Relaxed surfaces of Pd13Te2 (P-1)

Miller indices refer to the conventional cell with roughly a = 6.3 Å, b = 6.4 Å, c = 7.0 Å, alpha = 68.1°, beta = 70.0°, gamma = 84.1°. A slab's termination, or an adsorbate's site, needn't be the most stable one. Unless it was free, the lattice is the bulk crystal's, which may come from another functional.

A (221) slab (52 Pd and 8 Te atoms), relaxed in RPBE:
60
Lattice="8.5264 0 0 -3.9536 12.5659 0 0 0 21.365" pbc="T T F"
Pd 2.9 1.768 7.099
Pd 4.539 9.379 7.133
Pd -0.036 1.646 7.22
Pd 5.707 1.748 7.224
Te 1.248 3.986 7.212
Pd 7.099 4.212 7.226
Pd 4.313 4.331 7.177
Pd 0.245 6.739 7.192
Pd 5.904 6.771 7.222
Pd -1.139 9.276 7.217
Pd 1.673 9.343 7.223
Pd 0.336 11.837 7.219
Te 3.163 7.054 7.269
Pd -2.51 11.805 7.282
Pd 3.15 11.811 7.268
Te 3.053 0.335 9.429
Pd 2.932 5.158 9.436
Te -2.685 9.918 9.414
Pd 1.444 2.603 9.505
Pd 4.333 2.686 9.482
Pd 0.11 5.108 9.461
Pd -1.195 7.615 9.521
Pd 1.611 7.685 9.507
Pd 0.256 10.21 9.522
Pd 0.019 0.073 9.567
Pd 5.738 0.108 9.573
Pd 7.156 2.598 9.558
Pd 5.808 5.104 9.586
Pd 4.438 7.583 9.562
Pd 3.107 10.168 9.586
Pd 1.42 1.027 11.807
Pd 2.838 3.517 11.792
Pd 0.03 3.551 11.798
Pd 1.515 6.022 11.779
Pd 4.366 5.981 11.843
Pd 0.185 8.608 11.803
Pd 5.817 8.575 11.844
Pd -1.186 11.087 11.779
Pd 4.242 0.938 11.883
Pd 7.131 1.022 11.86
Te 5.523 3.289 11.936
Pd 3.011 8.506 11.858
Pd 1.69 11.032 11.929
Pd 4.512 11.082 11.904
Te -1.22 6.272 11.951
Pd 2.869 1.876 14.141
Pd 0.086 1.978 14.145
Pd 1.472 4.379 14.097
Pd 4.286 4.353 14.146
Pd 7.132 4.386 14.083
Pd 2.95 6.848 14.142
Pd 5.761 6.915 14.148
Te 1.46 9.137 14.096
Pd -1.281 9.419 14.143
Pd -2.477 11.979 14.139
Pd 0.083 6.811 14.232
Pd 4.377 9.452 14.173
Pd 0.309 11.86 14.188
Te 3.375 12.205 14.153
Pd 5.676 1.857 14.266

A (221) slab with O2H added as an adsorbate (1 H, 2 O, 52 Pd and 8 Te atoms), relaxed in RPBE with the first 30 atoms held:
63
Lattice="8.5264 0 0 -3.9536 12.5659 0 0 0 21.365" pbc="T T F"
Pd 2.9 1.768 5.849
Pd 4.313 4.331 5.927
Pd 0.245 6.739 5.942
Pd 4.539 9.379 5.883
Pd -0.036 1.646 5.97
Pd 5.707 1.748 5.974
Te 1.248 3.986 5.962
Pd 7.099 4.212 5.976
Pd 5.904 6.771 5.972
Te 3.163 7.054 6.019
Pd -1.139 9.276 5.967
Pd 1.673 9.343 5.973
Pd -2.51 11.805 6.032
Pd 0.336 11.837 5.969
Pd 3.15 11.811 6.018
Te 3.053 0.335 8.179
Pd 4.333 2.686 8.232
Pd 0.11 5.108 8.211
Pd 2.932 5.158 8.186
Te -2.685 9.918 8.164
Pd 0.019 0.073 8.317
Pd 5.738 0.108 8.323
Pd 1.444 2.603 8.255
Pd 7.156 2.598 8.308
Pd 5.808 5.104 8.336
Pd -1.195 7.615 8.271
Pd 4.438 7.583 8.312
Pd 1.611 7.685 8.257
Pd 0.256 10.21 8.272
Pd 3.107 10.168 8.336
Pd 1.518 6.02 10.536
Pd 0.179 8.606 10.545
Pd -1.195 11.088 10.523
Pd 4.235 0.935 10.633
Pd 1.405 1.026 10.556
Pd 7.111 1.037 10.609
Pd 2.811 3.511 10.55
Pd 0.023 3.558 10.559
Pd 4.352 5.971 10.59
Pd 5.809 8.587 10.578
Pd 4.501 11.092 10.64
Te -1.205 6.255 10.684
Pd 3.004 8.48 10.651
Pd 1.686 11.032 10.675
Te 5.459 3.31 10.783
Pd 7.122 4.37 12.847
Pd 5.798 6.944 12.849
Te 1.447 9.152 12.837
Pd 2.853 1.833 12.882
Pd 0.062 1.942 12.896
Pd 1.4 4.335 12.859
Pd -1.281 9.421 12.892
Pd 4.41 9.501 12.919
Pd 0.29 11.84 12.935
Pd -2.488 11.967 12.892
Te 3.352 12.192 12.891
Pd 4.283 4.348 12.951
Pd 0.074 6.826 12.968
Pd 2.988 6.909 12.96
Pd 5.655 1.821 13.053
O 3.441 5.56 14.624
O 2.141 4.937 15.075
H 2.482 4.119 15.489
